Relaxed structures: I41/amd Sn(100) on Pm-3m SrMg(110)

4 cells of Sn(100) on 3 of SrMg(110), with [010] along [1-10]; the film is strained by +1.3% and −1.6% in the plane and −0.2% along its normal. The learned potential PET-MAD placed the film on the substrate, for up to three pairs of terminations. DFT then relaxed up to 6 Å on each side of the interface, with the rest of the substrate held and the rest of the film rigid, and the same atoms of each slab alone.

The strained slab of I41/amd Sn(100) alone (Sn32), relaxed in r2SCAN+rVV10:
32
Lattice="0 5.9101 0 -12.5372 0 0 0 0 21.6" pbc="T T F"
Sn -12.077 1.503 6.583
Sn -8.942 1.505 6.579
Sn -5.81 1.504 6.581
Sn -2.676 1.502 6.59
Sn -12.082 4.455 6.58
Sn -8.948 4.458 6.581
Sn -5.811 4.46 6.584
Sn -2.68 4.459 6.576
Sn -10.583 1.493 9.312
Sn -7.448 1.497 9.313
Sn -4.317 1.494 9.316
Sn -1.181 1.492 9.318
Sn -10.431 4.448 9.314
Sn -7.297 4.449 9.316
Sn -4.159 4.45 9.312
Sn -1.026 4.447 9.309
Sn -11.878 1.494 12.269
Sn -8.744 1.494 12.269
Sn -5.61 1.494 12.269
Sn -2.475 1.494 12.269
Sn -12.256 4.445 12.269
Sn -9.121 4.445 12.269
Sn -5.987 4.445 12.269
Sn -2.853 4.445 12.269
Sn -10.548 1.5 15.024
Sn -7.414 1.5 15.024
Sn -4.279 1.5 15.024
Sn -1.145 1.5 15.024
Sn -10.478 4.452 15.02
Sn -7.344 4.452 15.02
Sn -4.209 4.452 15.02
Sn -1.075 4.452 15.02
